Relaxed point defects in AgVOF4 (P21/c)

Each is one defect in a periodic cell, named by the atoms that it adds and removes. Nearby atoms may have rearranged, and its site needn't be the most stable one. Unless it was free, the lattice is the bulk crystal's, which may come from another functional.

One interstitial V atom (Ag16F64O16V17, charge +3, atomic moments summing to 1.9 μB), relaxed in r2SCAN:
113
Lattice="-10.8784 0 -0.0795 -5.4392 9.8249 -0.0398 2.1362 0 -13.6452" pbc="T T T"
Ag -4.721 6.483 -13.012
F -6.365 1.541 -12.902
F -7.044 6.128 -12.883
F -1.106 1.355 -12.844
Ag -3.974 2.66 -12.838
O -8.089 3.66 -12.759
F -11.902 6.538 -12.782
Ag -9.507 7.232 -12.758
O -7.74 8.83 -12.787
O -13.084 9.001 -12.753
Ag -9.863 2.305 -12.671
O -2.766 4.569 -12.616
F -5.598 4.329 -11.98
F -11.183 4.206 -11.874
F -10.581 9.223 -11.894
F -5.205 9.176 -11.905
V -6.677 0.212 -11.809
V -7.358 4.701 -11.761
V -1.668 0.061 -11.711
V -1.692 5.255 -11.621
F -3.077 1.06 -11.303
F -8.484 0.832 -11.194
F -3.118 6.838 -11.222
F -8.694 5.712 -11.115
V -3.521 8.693 -11.136
F -5.837 6.614 -10.514
F -5.997 1.347 -10.382
F -0.459 1.446 -10.38
F -11.395 6.437 -10.339
F -12.671 8.885 -10.289
F -7.29 3.847 -10.166
F -7.163 8.949 -10.209
F -2.241 4.572 -10.072
F -4.731 3.35 -9.486
F -10.113 3.379 -9.486
F -4.519 8.485 -9.46
F -10.041 8.321 -9.365
V -6.047 7.329 -8.865
F -7.689 6.703 -8.755
F -2.248 1.806 -8.708
V -0.53 2.329 -8.726
V -6.05 2.407 -8.729
V -11.405 7.336 -8.709
F -7.721 1.757 -8.636
F -13.148 6.889 -8.601
Ag -8.856 4.699 -7.989
Ag -3.38 4.745 -7.909
O -5.209 6.336 -7.912
Ag -8.819 9.694 -7.894
F -6.394 8.715 -7.784
O -5.232 1.447 -7.732
O 0.241 1.358 -7.702
F -1.032 3.738 -7.721
F -6.491 3.796 -7.689
O -10.658 6.312 -7.714
F -11.823 8.767 -7.678
Ag -14.202 9.605 -7.728
F -7.919 6.037 -6.186
F -7.804 1.106 -6.001
F -2.412 1.101 -6.007
F -2.463 5.981 -5.959
O -9.127 3.46 -5.941
O -3.676 3.462 -5.92
O -9.089 8.424 -5.894
Ag -5.487 5.144 -5.761
O -14.56 8.359 -5.824
Ag -11 5.087 -5.678
Ag -5.508 0.128 -5.548
Ag -0.098 0.154 -5.53
F -6.601 3.087 -5.161
F -12.02 7.885 -5.15
F -6.547 7.877 -5.233
F -1.141 3.029 -5.115
V -8.265 7.371 -4.98
V -8.286 2.512 -4.94
V -2.848 2.505 -4.915
V -13.723 7.351 -4.87
F -9.591 6.354 -4.304
F -9.582 1.463 -4.244
F -4.143 1.467 -4.192
F -4.168 6.311 -4.151
F -6.984 5.713 -3.839
F -12.415 5.834 -3.588
F -1.535 0.894 -3.508
F -6.969 0.956 -3.549
F -8.305 3.422 -3.339
F -2.862 3.434 -3.333
F -8.172 8.198 -3.344
F -13.678 8.266 -3.283
F -5.665 3.762 -2.802
F -11.182 3.834 -2.663
F -11.066 8.842 -2.704
F -5.564 8.801 -2.663
V -6.938 4.891 -2.224
V -6.933 0.051 -1.981
V -12.465 4.925 -2.011
V -6.905 9.789 -1.989
F -8.595 5.536 -1.863
F -3.21 0.371 -1.68
F -8.649 0.543 -1.696
F -3.254 5.554 -1.671
Ag -4.248 2.466 -1.502
Ag -9.708 2.625 -1.374
O -6.025 5.919 -1.363
Ag -9.667 7.552 -1.381
Ag -4.221 7.656 -1.101
O -0.681 0.988 -0.971
O -6.1 1.052 -1.009
F -7.363 3.614 -0.95
O -11.591 5.855 -1.021
F -2.108 3.534 -0.832
F -7.239 8.382 -0.833
F -12.743 8.5 -0.85

One interstitial V atom (Ag16F64O16V17, charge +4, atomic moments summing to 0.9 μB), loosely relaxed in r2SCAN:
113
Lattice="-10.8784 0 -0.0795 -5.4392 9.8249 -0.0398 2.1362 0 -13.6452" pbc="T T T"
Ag -4.645 6.365 -13.023
F -6.35 1.518 -12.895
Ag -3.924 2.71 -12.883
F -7.012 6.121 -12.884
F -1.089 1.359 -12.825
Ag -9.831 2.279 -12.761
O -8.075 3.639 -12.802
Ag -9.437 7.249 -12.842
O -7.719 8.855 -12.776
F -11.859 6.546 -12.725
O -13.115 9.018 -12.698
O -2.783 4.656 -12.568
F -5.609 4.307 -11.966
F -11.198 4.121 -11.889
F -10.576 9.185 -11.894
F -5.14 9.167 -11.911
V -6.641 0.21 -11.786
V -7.37 4.685 -11.791
V -1.69 0.097 -11.688
V -1.631 5.24 -11.589
F -3.109 1.071 -11.304
F -8.507 0.847 -11.165
F -8.724 5.694 -11.18
F -3.154 6.961 -11.203
V -3.533 8.761 -11.098
F -5.772 6.68 -10.516
F -6 1.345 -10.384
F -0.464 1.411 -10.369
F -11.4 6.425 -10.304
F -12.667 8.91 -10.266
F -7.314 3.859 -10.182
F -7.127 8.936 -10.218
F -2.249 4.615 -10.046
F -10.118 3.357 -9.491
F -4.743 3.362 -9.511
F -4.478 8.575 -9.436
F -10.041 8.321 -9.35
V -6.051 7.337 -8.868
F -7.667 6.666 -8.771
F -2.246 1.793 -8.704
V -0.529 2.314 -8.716
V -6.057 2.447 -8.726
V -11.409 7.352 -8.683
F -7.722 1.791 -8.637
F -13.153 6.928 -8.577
Ag -8.899 4.704 -7.997
Ag -3.379 4.763 -7.895
O -5.181 6.37 -7.918
Ag -8.869 9.725 -7.87
F -6.4 8.724 -7.797
O 0.243 1.355 -7.681
O -5.236 1.497 -7.724
F -1.025 3.732 -7.723
F -6.484 3.849 -7.7
O -10.676 6.329 -7.676
F -11.806 8.796 -7.659
Ag -14.201 9.615 -7.682
F -7.971 6.054 -6.205
F -7.74 1.094 -6.008
F -2.397 1.087 -6
O -9.121 3.447 -5.973
O -3.674 3.45 -5.969
F -2.479 5.978 -5.941
O -9.118 8.455 -5.864
Ag -5.492 5.17 -5.779
O -14.57 8.37 -5.8
Ag -11.015 5.081 -5.652
Ag -5.512 0.073 -5.481
Ag -0.112 0.11 -5.476
F -6.567 7.866 -5.271
F -6.596 3.107 -5.18
F -1.142 3.026 -5.125
F -12.03 7.867 -5.149
V -8.271 2.512 -4.967
V -8.288 7.371 -4.982
V -2.85 2.511 -4.945
V -13.739 7.348 -4.849
F -9.561 1.442 -4.289
F -9.613 6.36 -4.306
F -4.146 1.469 -4.211
F -4.188 6.313 -4.145
F -7.01 5.708 -3.873
F -12.431 5.833 -3.574
F -1.525 0.859 -3.487
F -6.946 0.951 -3.548
F -8.316 3.414 -3.37
F -2.892 3.459 -3.381
F -8.15 8.177 -3.344
F -13.673 8.267 -3.274
F -5.68 3.753 -2.823
F -11.224 3.803 -2.666
F -11.074 8.825 -2.675
F -5.543 8.76 -2.66
V -6.952 4.889 -2.254
V -6.938 0.052 -1.975
V -12.507 4.899 -2.012
V -6.877 9.748 -1.975
F -8.609 5.53 -1.889
F -3.185 0.328 -1.65
F -8.65 0.564 -1.719
F -3.277 5.567 -1.663
Ag -4.271 2.381 -1.601
Ag -9.706 2.627 -1.407
O -6.032 5.92 -1.41
Ag -9.624 7.561 -1.37
O -0.646 0.951 -0.964
O -6.103 1.058 -1.004
F -7.373 3.619 -0.968
O -11.624 5.794 -0.999
Ag -4.225 7.658 -1.03
F -2.187 3.49 -0.874
F -7.203 8.345 -0.817
F -12.78 8.52 -0.835

F in place of one O atom (Ag16F65O15V16, charge +1), loosely relaxed in r2SCAN:
112
Lattice="-10.8784 0 -0.0795 -5.4392 9.8249 -0.0398 2.1362 0 -13.6452" pbc="T T T"
F -6.73 1.363 -12.895
F -1.316 1.367 -12.881
F -12.175 6.279 -12.946
F -6.768 6.276 -12.893
O -13.406 8.807 -12.786
O -7.986 8.802 -12.771
O -7.992 3.899 -12.701
O -2.536 3.894 -12.713
Ag -9.885 2.291 -12.564
Ag -4.423 2.319 -12.533
Ag -9.858 7.193 -12.549
Ag -4.44 7.227 -12.532
F -10.907 4.37 -11.985
F -10.902 9.281 -11.974
F -5.474 9.293 -11.975
F -5.475 4.373 -11.928
V -12.615 9.813 -11.799
V -7.19 9.812 -11.793
V -7.182 4.916 -11.742
V -1.742 4.905 -11.733
F -8.508 1.043 -11.152
F -3.078 1.041 -11.13
F -8.507 5.968 -11.104
F -3.074 5.962 -11.126
F -11.327 6.508 -10.477
F -5.907 1.607 -10.406
F -0.446 1.599 -10.386
F -5.885 6.524 -10.43
F -12.649 8.958 -10.186
F -7.206 8.972 -10.174
F -7.206 4.068 -10.119
F -1.776 4.057 -10.117
F -10.019 3.497 -9.468
F -10.037 8.42 -9.47
F -4.623 3.532 -9.403
F -4.567 8.439 -9.449
V -11.371 7.363 -8.87
V -5.941 2.46 -8.797
V -0.48 2.45 -8.776
V -5.902 7.393 -8.828
F -13.081 6.832 -8.689
F -7.653 1.913 -8.603
F -2.196 1.931 -8.6
F -7.624 6.905 -8.625
Ag -8.687 4.85 -8.165
Ag -14.114 9.673 -8.079
Ag -8.646 9.668 -8.098
Ag -3.238 4.768 -8.021
O -10.576 6.35 -7.887
O 0.309 1.445 -7.785
O -5.131 1.455 -7.827
O -5.121 6.377 -7.845
F -11.79 3.835 -7.728
F -11.811 8.734 -7.723
F -6.319 8.78 -7.695
F -6.398 3.819 -7.641
F -7.669 0.996 -6.05
F -2.385 1.093 -6.055
F -7.812 5.868 -6.097
F -2.46 6.061 -6.048
O -9.006 8.276 -5.987
F -8.959 3.277 -5.882
O -3.594 3.505 -5.889
O -14.527 8.451 -5.938
Ag -5.316 0.024 -5.806
Ag -11.042 5.135 -5.816
Ag -0.128 0.141 -5.682
Ag -5.475 5.061 -5.737
F -6.53 7.805 -5.159
F -12.017 7.937 -5.162
F -6.489 2.966 -5.075
F -1.087 3 -5.099
V -8.24 7.271 -4.979
V -13.736 7.422 -4.973
V -2.809 2.477 -4.921
V -8.077 2.224 -4.799
F -9.506 1.252 -4.359
F -9.593 6.222 -4.388
F -4.164 1.421 -4.341
F -4.182 6.374 -4.269
F -12.419 5.78 -3.672
F -1.524 0.841 -3.597
F -7.045 0.982 -3.643
F -6.969 5.727 -3.605
F -8.318 8.156 -3.39
F -13.728 8.281 -3.351
F -8.3 3.212 -3.329
F -2.841 3.3 -3.3
F -11.146 8.89 -2.723
F -11.084 3.9 -2.642
F -5.673 3.865 -2.565
F -5.672 8.777 -2.612
V -7.041 0.009 -1.953
V -1.572 0.005 -1.968
V -6.998 4.939 -1.956
V -12.424 4.955 -2.042
F -3.288 0.539 -1.825
F -8.732 0.599 -1.838
F -8.715 5.458 -1.83
F -3.262 5.477 -1.789
Ag -9.78 7.543 -1.255
Ag -4.291 2.621 -1.161
Ag -9.829 2.641 -1.112
O -11.636 5.991 -1.081
Ag -4.35 7.511 -1.149
O -6.241 1.043 -1.014
O -0.792 1.018 -0.983
O -6.213 5.957 -0.982
F -12.868 8.494 -0.867
F -7.469 8.453 -0.897
F -7.458 3.559 -0.849
F -1.968 3.583 -0.827

F in place of one V atom (Ag16F65O16V15, charge -2, atomic moments summing to 1.9 μB), loosely relaxed in r2SCAN:
112
Lattice="-10.8784 0 -0.0795 -5.4392 9.8249 -0.0398 2.1362 0 -13.6452" pbc="T T T"
F -6.922 2.027 -12.989
Ag -9.33 2.163 -12.951
O -13.265 8.105 -13.024
F -11.891 5.922 -12.885
O -7.675 9.041 -12.929
F -0.82 1.454 -12.812
O -2.476 3.709 -12.766
O -8.124 4.351 -12.799
F -6.53 6.481 -12.849
F -13.534 9.531 -12.771
Ag -4.327 7.091 -12.442
Ag -4.873 2.143 -12.308
Ag -10.922 7.848 -12.186
F -5.053 0.033 -12.141
F -10.871 3.906 -11.851
F -5.59 4.412 -11.902
V -1.537 0.119 -11.763
F -5.288 9.268 -11.805
V -1.632 4.588 -11.707
V -7.257 5.176 -11.745
F -2.858 1.29 -11.348
F -8.437 6.404 -11.226
F -2.895 5.746 -11.13
F -8.994 1.89 -10.883
Ag -8.123 0.169 -10.301
F -11.21 6.076 -10.268
F -5.735 6.593 -10.304
F -12.348 8.315 -10.312
F -7.277 8.98 -10.283
F -7.424 4.285 -10.165
F -0.551 1.389 -10.056
F -6.068 1.532 -10.117
F -1.881 3.727 -10.121
F -4.766 3.504 -9.366
F -9.962 8.144 -9.449
F -4.537 8.592 -9.272
F -10.293 3.511 -9.171
V -11.414 7.207 -8.819
V -5.877 7.514 -8.736
V -0.762 2.429 -8.597
V -6.076 2.507 -8.604
F -13.099 6.619 -8.613
F -7.575 6.901 -8.623
F -2.486 1.847 -8.512
F -7.795 2.061 -8.423
Ag -8.781 4.884 -8.132
Ag -8.861 9.571 -8.028
Ag -3.536 4.779 -7.908
F -11.786 8.683 -7.815
O -10.639 6.295 -7.698
O -5.138 6.543 -7.677
F -6.48 8.887 -7.698
O -5.284 1.56 -7.563
F -1.36 3.87 -7.588
F -6.467 4.019 -7.633
O -0.046 1.571 -7.445
F -7.958 5.966 -6.074
F -8.026 1.029 -5.984
F -2.689 1.086 -6.045
F -2.596 6.013 -6.033
O -9.137 3.453 -5.817
Ag -11 4.984 -5.794
O -9.156 8.358 -5.836
Ag -5.613 0.136 -5.708
O -3.758 3.514 -5.695
O -14.607 8.411 -5.734
Ag -0.036 0.155 -5.629
Ag -5.561 5.116 -5.617
F -6.594 2.923 -5.196
F -12.037 7.872 -5.23
F -6.621 7.854 -5.209
F -1.227 2.918 -5.12
V -8.305 2.426 -4.897
V -13.736 7.346 -4.918
V -8.324 7.33 -4.912
V -2.937 2.417 -4.84
F -4.274 1.414 -4.154
F -9.629 6.282 -4.246
F -9.63 1.488 -4.091
F -4.178 6.341 -4.099
F -12.424 5.653 -3.827
F -1.636 0.758 -3.747
F -6.958 5.764 -3.654
F -7.017 0.814 -3.603
F -8.145 3.332 -3.29
F -13.558 8.128 -3.259
F -8.234 8.165 -3.285
F -2.792 3.196 -3.181
F -10.99 3.829 -2.864
F -5.59 8.807 -2.858
F -10.933 8.845 -2.794
F -5.512 3.927 -2.735
V -12.277 4.891 -2.156
V -6.912 9.801 -2.125
V -6.831 4.929 -2.011
V -12.26 9.799 -2.02
F -3.168 0.507 -1.769
F -3.093 5.44 -1.784
F -8.537 5.443 -1.726
F -8.545 0.366 -1.639
Ag -9.538 2.649 -1.432
O -11.399 5.958 -1.351
Ag -4.152 7.529 -1.379
O -0.63 1.082 -1.265
O -6.012 1.057 -1.109
Ag -4.186 2.606 -1.128
O -5.997 5.978 -1.115
Ag -9.688 7.577 -1.14
F -12.599 3.6 -0.918
F -12.442 8.393 -0.869
F -7.171 8.499 -0.9
F -7.111 3.578 -0.841

F in place of one V atom (Ag16F65O16V15, charge -4), loosely relaxed in r2SCAN:
112
Lattice="-10.8784 0 -0.0795 -5.4392 9.8249 -0.0398 2.1362 0 -13.6452" pbc="T T T"
O -3.139 8.383 -13.537
F -6.895 1.951 -13.028
Ag -9.318 1.851 -12.901
F -13.036 9.228 -12.919
O -2.484 3.893 -12.754
O -7.998 4.238 -12.819
O -7.735 9.036 -12.831
F -0.991 1.516 -12.745
F -12.049 6.202 -12.709
F -6.577 6.472 -12.743
Ag -4.741 1.993 -12.403
Ag -4.268 7.137 -12.151
Ag -9.993 7.576 -12.128
F -10.412 9.67 -12.133
F -10.85 4.09 -12.002
F -5.465 4.388 -11.982
F -5.265 9.37 -11.862
V -1.538 0.121 -11.7
V -1.614 4.721 -11.671
V -7.137 5.035 -11.743
F -2.862 1.182 -11.101
F -8.437 6.127 -11.084
F -2.936 5.699 -10.866
F -8.905 1.943 -10.81
Ag -7.93 0.123 -10.515
F -5.726 6.486 -10.257
F -12.31 8.13 -10.299
F -1.748 3.653 -10.178
F -7.217 4.107 -10.165
F -11.239 5.933 -10.18
F -7.16 8.884 -10.235
F -5.946 1.552 -10.13
F -0.472 1.342 -10.021
F -9.869 8.064 -9.608
F -4.627 3.543 -9.408
F -4.527 8.516 -9.37
F -10.228 3.518 -9.197
V -11.351 7.239 -8.867
V -5.978 2.557 -8.658
V -5.856 7.513 -8.729
V -0.684 2.435 -8.606
F -7.556 6.906 -8.58
F -2.402 1.844 -8.483
F -7.687 2.143 -8.391
F -13.022 6.765 -8.347
Ag -8.683 4.846 -8.176
Ag -8.874 9.612 -8.194
Ag -3.454 4.883 -8.013
F -11.53 8.807 -7.905
F -6.324 4.106 -7.672
O -10.529 6.347 -7.739
F -6.416 8.917 -7.714
O -5.182 1.627 -7.597
F -1.306 3.891 -7.618
O -5.097 6.581 -7.646
O 0.035 1.615 -7.427
F -7.886 5.939 -6.074
F -7.998 1.046 -5.981
F -2.531 1.07 -6.029
O -9.124 8.333 -6.031
O -9.16 3.461 -5.857
Ag -11.041 5.058 -5.853
F -2.598 5.897 -5.852
Ag -5.61 0.149 -5.767
O -3.725 3.462 -5.788
O -3.761 8.34 -5.805
Ag -0.073 0.173 -5.611
Ag -5.511 5.123 -5.58
F -12.078 7.88 -5.291
F -6.624 3.003 -5.205
F -6.621 7.896 -5.236
F -1.197 2.997 -5.1
V -8.336 7.362 -5.01
V -2.903 2.419 -4.873
V -8.324 2.457 -4.917
V -13.779 7.388 -4.934
F -9.676 6.328 -4.364
F -4.258 1.39 -4.259
F -9.648 1.485 -4.148
F -4.228 6.433 -4.031
F -1.62 0.837 -3.675
F -6.937 0.914 -3.614
F -7.05 5.875 -3.613
F -12.451 5.839 -3.541
F -8.387 8.309 -3.459
F -13.687 8.349 -3.382
F -2.863 3.262 -3.253
F -8.234 3.379 -3.321
F -10.993 3.938 -2.759
F -5.822 8.69 -2.793
F -11.041 8.794 -2.777
F -5.588 4.015 -2.74
V -7.101 9.748 -2.089
V -6.912 0.002 -2.005
V -12.354 4.864 -1.99
V -6.954 4.966 -2.004
F -8.592 0.552 -1.766
F -3.308 0.675 -1.837
F -8.679 5.459 -1.716
F -3.221 5.285 -1.64
Ag -4.177 7.37 -1.448
Ag -9.633 2.745 -1.326
O -0.771 0.912 -1.143
O -6.067 0.987 -1.055
Ag -4.326 2.671 -1.052
O -6.158 5.981 -1.05
O -11.584 5.868 -0.996
Ag -9.952 7.505 -0.99
F -12.702 8.39 -0.984
F -7.678 8.439 -0.986
F -1.79 3.419 -0.871
F -7.21 3.56 -0.903

F in place of one V atom (Ag16F65O16V15, charge -1, atomic moments summing to 2.9 μB), loosely relaxed in r2SCAN:
112
Lattice="-10.8784 0 -0.0795 -5.4392 9.8249 -0.0398 2.1362 0 -13.6452" pbc="T T T"
F -6.98 2.006 -12.969
O -13.301 8.109 -12.97
Ag -9.328 2.16 -12.924
F -11.873 5.971 -12.936
O -7.668 9.059 -12.942
F -0.756 1.446 -12.817
O -2.433 3.728 -12.829
O -8.07 4.365 -12.805
F -6.409 6.468 -12.838
F -13.571 9.525 -12.743
Ag -4.314 7.199 -12.558
Ag -4.948 2.136 -12.277
Ag -11.009 7.897 -12.192
F -5.016 0.043 -12.088
F -10.872 3.949 -11.877
F -5.556 4.356 -11.891
V -1.545 0.141 -11.771
V -1.632 4.625 -11.758
F -5.296 9.233 -11.793
V -7.21 5.172 -11.733
F -2.853 1.352 -11.432
F -2.944 5.818 -11.294
F -8.366 6.43 -11.264
F -9.014 1.901 -10.883
F -11.23 6.122 -10.326
F -5.711 6.579 -10.317
F -12.366 8.369 -10.333
F -7.328 9.03 -10.302
Ag -8.183 0.195 -10.164
F -1.936 3.806 -10.175
F -7.419 4.271 -10.178
F -0.571 1.425 -10.101
F -6.113 1.512 -10.11
F -4.784 3.477 -9.361
F -9.979 8.153 -9.448
F -4.517 8.576 -9.28
F -10.318 3.533 -9.198
V -11.43 7.209 -8.833
F -13.113 6.6 -8.675
F -7.554 6.879 -8.653
V -5.859 7.489 -8.738
V -0.775 2.44 -8.616
V -6.094 2.498 -8.592
F -2.496 1.855 -8.548
F -7.821 2.037 -8.426
Ag -8.795 4.876 -8.107
Ag -8.851 9.563 -8.016
Ag -3.541 4.767 -7.899
F -11.83 8.662 -7.819
O -10.657 6.282 -7.729
O -5.127 6.518 -7.677
F -6.461 8.868 -7.719
O -5.307 1.55 -7.552
F -1.371 3.867 -7.603
F -6.498 4 -7.628
O -0.048 1.566 -7.485
F -2.673 1.093 -6.05
F -7.94 5.981 -6.068
F -8.016 1.035 -5.97
F -2.577 6.029 -6.041
O -9.136 3.46 -5.824
Ag -10.995 4.998 -5.791
O -9.148 8.367 -5.828
Ag -5.609 0.137 -5.692
Ag -0.016 0.163 -5.653
O -3.756 3.518 -5.692
O -14.595 8.417 -5.725
Ag -5.556 5.114 -5.604
F -6.593 2.93 -5.178
F -12.023 7.879 -5.211
F -6.61 7.869 -5.194
F -1.219 2.923 -5.124
V -8.307 2.438 -4.895
V -13.723 7.35 -4.912
V -8.313 7.34 -4.904
V -2.928 2.421 -4.844
F -9.613 6.29 -4.235
F -4.251 1.407 -4.144
F -9.626 1.496 -4.087
F -4.161 6.338 -4.093
F -12.416 5.646 -3.819
F -1.603 0.75 -3.733
F -7.012 0.809 -3.561
F -6.942 5.761 -3.622
F -8.148 3.344 -3.284
F -8.216 8.171 -3.269
F -2.773 3.184 -3.176
F -13.548 8.127 -3.242
F -10.976 3.826 -2.864
F -5.577 8.779 -2.821
F -5.524 3.9 -2.707
F -10.945 8.816 -2.726
V -12.266 4.878 -2.155
V -6.896 9.794 -2.124
V -6.84 4.906 -1.995
V -12.276 9.786 -1.99
F -3.092 5.392 -1.777
F -3.151 0.479 -1.75
F -8.54 5.436 -1.71
F -8.564 0.359 -1.605
Ag -9.537 2.63 -1.448
Ag -4.152 7.455 -1.403
O -0.615 1.069 -1.252
O -11.403 5.953 -1.343
Ag -4.181 2.567 -1.151
O -6.032 1.037 -1.067
O -6.003 5.942 -1.076
Ag -9.69 7.549 -1.109
F -12.562 3.577 -0.912
F -7.149 8.482 -0.872
F -7.15 3.55 -0.831
F -12.498 8.383 -0.817

F in place of one V atom (Ag16F65O16V15, charge -3, atomic moments summing to 1 μB), loosely relaxed in r2SCAN:
112
Lattice="-10.8784 0 -0.0795 -5.4392 9.8249 -0.0398 2.1362 0 -13.6452" pbc="T T T"
F -13.582 9.576 -13.07
Ag -9.31 2.054 -12.973
F -6.862 2.061 -12.981
O -13.214 8.136 -13.022
O -8.077 4.384 -12.854
F -11.9 5.933 -12.878
F -6.493 6.53 -12.852
O -7.699 9.045 -12.923
F -0.858 1.452 -12.816
O -2.482 3.725 -12.743
Ag -4.28 7.135 -12.417
Ag -4.834 2.199 -12.253
F -5.032 0.072 -12.187
Ag -10.964 7.893 -12.174
F -10.876 3.907 -11.853
F -5.551 4.461 -11.932
V -1.55 0.117 -11.757
V -7.233 5.2 -11.777
F -5.301 9.273 -11.811
V -1.622 4.601 -11.69
F -2.856 1.291 -11.309
F -8.425 6.419 -11.265
F -2.884 5.761 -11.103
F -8.979 2.006 -10.883
Ag -8.158 0.168 -10.374
F -11.21 6.054 -10.28
F -5.742 6.585 -10.28
F -7.288 8.973 -10.277
F -7.401 4.301 -10.21
F -12.364 8.276 -10.21
F -0.55 1.386 -10.062
F -6.035 1.497 -10.072
F -1.878 3.732 -10.104
F -9.956 8.127 -9.462
F -4.749 3.499 -9.387
F -10.31 3.511 -9.157
F -4.616 8.609 -9.227
V -11.41 7.189 -8.823
V -5.914 7.5 -8.712
V -0.764 2.415 -8.599
V -6.056 2.497 -8.596
F -13.08 6.569 -8.558
F -7.608 6.868 -8.623
F -2.489 1.835 -8.518
F -7.784 2.135 -8.394
Ag -8.746 4.831 -8.143
Ag -8.915 9.584 -8.037
Ag -3.557 4.757 -7.906
F -11.723 8.641 -7.755
O -10.609 6.254 -7.726
F -6.561 8.86 -7.666
F -1.375 3.839 -7.566
F -6.411 4.056 -7.646
O -5.161 6.55 -7.642
O -0.05 1.548 -7.45
O -5.276 1.563 -7.527
F -2.7 1.091 -6.05
F -7.972 5.962 -6.067
F -8.053 1.03 -5.997
F -2.629 5.985 -6.011
O -9.157 3.452 -5.804
Ag -11.016 4.996 -5.815
O -9.159 8.354 -5.807
Ag -5.621 0.119 -5.691
O -3.753 3.514 -5.66
O -14.608 8.401 -5.732
Ag -0.04 0.134 -5.648
Ag -5.562 5.105 -5.615
F -6.614 2.925 -5.204
F -12.042 7.831 -5.224
F -6.624 7.843 -5.185
F -1.222 2.909 -5.103
V -8.322 2.417 -4.896
V -13.747 7.332 -4.909
V -8.329 7.316 -4.897
V -2.932 2.403 -4.825
F -9.64 6.273 -4.23
F -4.278 1.409 -4.143
F -9.646 1.473 -4.097
F -4.196 6.343 -4.078
F -1.66 0.73 -3.776
F -12.438 5.628 -3.822
F -6.977 5.757 -3.661
F -7.025 0.813 -3.644
F -8.152 3.312 -3.285
F -13.563 8.121 -3.258
F -8.234 8.143 -3.262
F -2.772 3.163 -3.154
F -10.974 3.83 -2.857
F -5.585 8.815 -2.85
F -10.934 8.856 -2.855
F -5.503 3.943 -2.754
V -12.269 4.88 -2.145
V -6.92 9.804 -2.133
V -6.83 4.926 -2.015
V -12.247 9.812 -2.045
F -3.183 0.501 -1.781
F -3.094 5.404 -1.778
F -8.519 0.402 -1.664
F -8.54 5.432 -1.721
Ag -9.539 2.695 -1.38
O -11.401 5.97 -1.359
Ag -4.152 7.49 -1.391
O -0.655 1.127 -1.314
O -5.975 1.071 -1.163
Ag -4.175 2.624 -1.101
O -6.006 5.982 -1.121
Ag -9.698 7.595 -1.136
F -12.573 3.604 -0.896
F -7.084 3.572 -0.853
F -12.397 8.415 -0.899
F -7.161 8.522 -0.886

F in place of one V atom (Ag16F65O16V15, charge +1, atomic moments summing to 1 μB), loosely relaxed in r2SCAN:
112
Lattice="-10.8784 0 -0.0795 -5.4392 9.8249 -0.0398 2.1362 0 -13.6452" pbc="T T T"
O -3.014 8.158 -13.321
F -6.812 1.803 -13.207
F -1.22 1.337 -13.014
F -11.842 6.387 -12.929
O -2.308 4.04 -12.825
F -6.581 6.187 -12.845
Ag -9.711 2.284 -12.657
O -8.11 4.019 -12.722
O -8.037 8.857 -12.687
Ag -4.63 7.217 -12.498
F -13.261 9.087 -12.548
Ag -5.091 1.809 -12.199
F -10.662 9.599 -12.113
F -5.601 4.038 -11.884
F -10.785 4.353 -11.928
Ag -9.858 7.745 -11.854
F -5.57 9.273 -11.877
V -1.796 0.152 -11.771
V -1.577 5.02 -11.787
V -7.225 4.876 -11.694
F -3.12 1.388 -11.386
F -2.999 6.078 -11.324
F -8.5 6.12 -11.235
F -8.829 1.312 -11.054
F -0.606 1.746 -10.609
F -5.899 6.261 -10.38
F -11.254 6.564 -10.432
F -1.762 4.183 -10.155
F -7.413 9.296 -10.156
F -7.42 4.062 -10.115
F -6.06 1.524 -9.99
F -12.552 8.747 -9.958
F -4.618 8.196 -9.615
F -10.06 3.553 -9.54
F -10.027 8.464 -9.35
F -4.664 3.49 -9.289
Ag -8.633 0.232 -9.247
V -0.477 2.439 -8.923
V -5.865 7.222 -8.775
V -11.51 7.469 -8.792
F -2.192 1.921 -8.675
F -7.596 6.769 -8.656
F -13.115 6.673 -8.65
V -5.969 2.516 -8.515
F -7.725 2.145 -8.262
O 0.407 1.295 -8.174
Ag -8.836 4.814 -7.964
Ag -3.152 4.625 -7.948
Ag -8.688 9.698 -7.924
O -5.048 6.291 -7.752
O -10.676 6.429 -7.83
F -6.264 8.673 -7.762
F -11.706 3.681 -7.712
F -6.393 4.024 -7.56
F -11.881 8.751 -7.569
O -5.165 1.562 -7.482
F -2.161 1.117 -6.068
F -7.822 6.043 -6.08
F -8.001 1 -5.973
F -2.363 5.951 -6.016
O -3.532 3.45 -5.862
O -9.1 3.453 -5.888
O -9.035 8.439 -5.941
Ag 0.111 0.128 -5.789
Ag -10.886 5.131 -5.842
O -14.513 8.306 -5.842
Ag -5.583 0.145 -5.647
Ag -5.493 4.998 -5.575
F -6.59 2.9 -5.143
F -11.978 7.874 -5.083
F -6.533 7.966 -5.149
F -1.039 3.07 -5.025
V -8.239 7.424 -4.961
V -8.318 2.427 -4.915
V -2.715 2.44 -4.9
V -13.672 7.283 -4.943
F -4.034 1.322 -4.379
F -9.577 6.385 -4.336
F -9.662 1.436 -4.2
F -4.112 6.223 -4.202
F -12.355 5.676 -3.674
F -6.962 0.832 -3.574
F -1.433 0.807 -3.558
F -6.968 5.814 -3.627
F -8.264 8.29 -3.351
F -8.262 3.302 -3.307
F -2.808 3.252 -3.26
F -13.661 8.084 -3.271
F -11.031 3.773 -2.679
F -5.612 3.952 -2.69
F -10.97 8.846 -2.652
F -5.737 8.619 -2.499
V -12.354 4.859 -2.053
V -6.878 0.018 -1.955
V -6.944 4.965 -2.001
V -7.054 9.774 -2.008
F -3.267 0.629 -1.865
F -8.641 0.394 -1.755
F -8.666 5.471 -1.821
F -3.172 5.426 -1.734
Ag -14.866 7.632 -1.39
Ag -9.762 2.525 -1.349
Ag -4.318 2.713 -1.151
Ag -9.822 7.437 -1.178
O -11.519 5.883 -1.141
O -0.788 0.911 -0.963
O -6.13 1.081 -1.01
O -6.152 5.999 -1.047
F -7.317 3.602 -0.881
F -12.634 8.431 -0.856
F -1.859 3.494 -0.788
F -7.683 8.455 -0.847
